Relaxed point defects in YMgSn (P-62m)

Each is one defect in a periodic cell, named by the atoms that it adds and removes. Nearby atoms may have rearranged, and its site needn't be the most stable one. Unless it was free, the lattice is the bulk crystal's, which may come from another functional.

One Y vacancy (Mg18Sn18Y17, net moment 12.7 μB), relaxed in r2SCAN:
53
Lattice="3.8588 -6.6836 8.8903 -7.7175 0 8.8903 0 0 -26.6709" pbc="T T T"
Mg -1.919 0 -24.439
Mg 0.954 -1.676 -19.998
Mg -2.011 0 -19.983
Y -1.591 -2.756 -17.783
Sn -0.074 0 -17.783
Sn 0.004 -4.456 -15.559
Sn -3.862 -2.27 -15.554
Mg -6.729 -1.664 -15.571
Mg 0.951 -1.675 -15.566
Mg -2.033 0 -15.602
Sn -0.051 0 -13.367
Y 2.288 -3.972 -13.326
Y -1.587 -2.718 -13.334
Sn -7.708 0 -13.336
Y -4.572 0 -13.301
Mg -2.859 -5.021 -11.082
Sn 0.003 -4.409 -11.113
Sn -3.871 -2.234 -11.096
Mg -1.946 0 -11.092
Y -5.403 -3.985 -8.89
Y 2.267 -3.927 -8.892
Y -1.557 -2.732 -8.883
Y -4.648 0 -8.887
Mg -2.87 -5.019 -6.68
Sn -0.003 -4.413 -6.664
Sn -3.872 -2.228 -6.674
Mg -1.943 0 -6.666
Y -1.573 -2.708 -4.451
Y -4.603 0 -4.464
Y 2.271 -3.965 -4.444
Mg -6.758 -1.655 -2.262
Mg -2.905 -5.007 -2.218
Sn -0.013 -4.45 -2.205
Sn -3.861 -2.221 -2.224
Mg -1.929 0 -2.229
Y -1.544 -2.699 0
Sn -7.707 0 0.002
Y -4.576 0 -0.001
Sn -0.011 0 0.004
Mg -2.908 -5.008 2.214
Sn -0.014 -4.455 2.216
Sn -3.855 -2.228 2.222
Mg -6.75 -1.658 2.253
Y 2.286 -3.976 4.44
Y -4.563 0 4.437
Y -1.571 -2.712 4.455
Sn -7.691 0 4.48
Mg -2.899 -5.029 6.629
Sn -0.003 -4.463 6.667
Sn -3.855 -2.274 6.667
Mg -6.718 -1.663 6.699
Y -5.416 -3.952 8.897
Mg -2.891 -5.026 11.143

One Mg vacancy (Mg17Sn18Y18, net moment 13.6 μB), relaxed in r2SCAN:
53
Lattice="3.8588 -6.6836 8.8903 -7.7175 0 8.8903 0 0 -26.6709" pbc="T T T"
Mg -1.91 0 -24.45
Mg -1.909 0 -20.056
Y 2.297 -3.986 -17.788
Y -1.578 -2.736 -17.785
Sn -7.654 0 -17.771
Sn -0.096 0 -17.759
Y -4.459 0 -17.701
Sn -0.004 -4.454 -15.558
Sn -3.833 -2.252 -15.559
Mg 0.92 -1.656 -15.561
Sn -7.639 0 -13.361
Y -4.451 0 -13.426
Sn -0.11 0 -13.371
Y -1.581 -2.737 -13.328
Mg -2.879 -5.011 -11.099
Sn 0.008 -4.456 -11.105
Sn -3.867 -2.222 -11.116
Mg -6.748 -1.655 -11.104
Mg 0.953 -1.654 -11.144
Mg -1.939 0 -11.085
Y -1.576 -2.699 -8.879
Y -4.641 0 -8.894
Mg -2.86 -4.988 -6.678
Sn 0.026 -4.431 -6.669
Sn -3.901 -2.213 -6.669
Mg 0.953 -1.667 -6.662
Mg -1.963 0 -6.665
Y -5.414 -3.987 -4.45
Y -1.578 -2.702 -4.454
Y 2.278 -3.947 -4.438
Y -4.646 0 -4.439
Sn -0.003 0 -4.435
Mg -2.889 -5.029 -2.214
Sn -0.008 -4.461 -2.226
Sn -3.866 -2.23 -2.229
Mg -1.935 0 -2.21
Y 2.283 -3.985 0.011
Y -5.437 -3.947 -0.005
Y -1.562 -2.697 -0.007
Sn -7.716 0 0.003
Y -4.591 0 -0.003
Mg -2.939 -5.028 2.22
Sn -0.042 -4.47 2.221
Sn -3.863 -2.23 2.223
Y 2.281 -3.982 4.436
Y -1.556 -2.697 4.44
Y -4.591 0 4.447
Mg -2.906 -5.03 6.637
Sn -0.007 -4.453 6.662
Sn -3.851 -2.227 6.676
Mg -6.737 -1.672 6.681
Mg -2.905 -5.017 11.118
Mg -6.718 -1.695 11.103

One Sn vacancy (Mg18Sn17Y18, net moment 11.5 μB), relaxed in r2SCAN:
53
Lattice="3.8588 -6.6836 8.8903 -7.7175 0 8.8903 0 0 -26.6709" pbc="T T T"
Sn 0 0 -22.258
Mg 0.964 -1.67 -19.997
Mg -1.928 0 -19.997
Y 2.332 -4.039 -17.775
Y -1.57 -2.719 -17.777
Y -4.664 0 -17.775
Sn 0 0 -17.763
Sn -0.002 -4.465 -15.55
Sn -3.866 -2.234 -15.55
Mg 0.974 -1.686 -15.552
Mg -1.947 0 -15.552
Y 2.305 -3.992 -13.352
Y -4.61 0 -13.352
Y -1.577 -2.731 -13.326
Sn 0 0 -13.337
Sn -0.002 -4.463 -11.119
Sn -3.864 -2.233 -11.119
Mg 0.971 -1.681 -11.129
Mg -1.941 0 -11.129
Mg -2.939 -5.091 -10.92
Y 2.289 -3.964 -8.887
Y -1.603 -2.776 -8.899
Y -4.577 0 -8.887
Sn 0 0 -8.908
Mg -2.939 -5.09 -6.862
Sn -0.007 -4.45 -6.66
Sn -3.85 -2.231 -6.66
Mg 0.959 -1.66 -6.669
Mg -1.917 0 -6.669
Y 2.282 -3.952 -4.435
Y -1.569 -2.717 -4.442
Y -4.564 0 -4.435
Sn 0 0 -4.411
Mg -2.895 -5.014 -2.216
Sn -0.005 -4.45 -2.229
Sn -3.851 -2.229 -2.229
Mg 0.92 -1.593 -2.029
Mg -1.839 0 -2.029
Y 2.256 -3.908 -0.008
Y -1.527 -2.645 0.005
Y -4.512 0 -0.008
Mg 0.92 -1.594 2.028
Mg -1.84 0 2.028
Mg -2.885 -4.997 2.228
Sn 0.009 -4.453 2.23
Sn -3.86 -2.219 2.23
Y 2.29 -3.967 4.448
Y -1.554 -2.691 4.428
Y -4.581 0 4.448
Mg -2.888 -5.002 6.651
Sn 0.007 -4.454 6.662
Sn -3.861 -2.221 6.662
Mg -2.9 -5.023 11.112
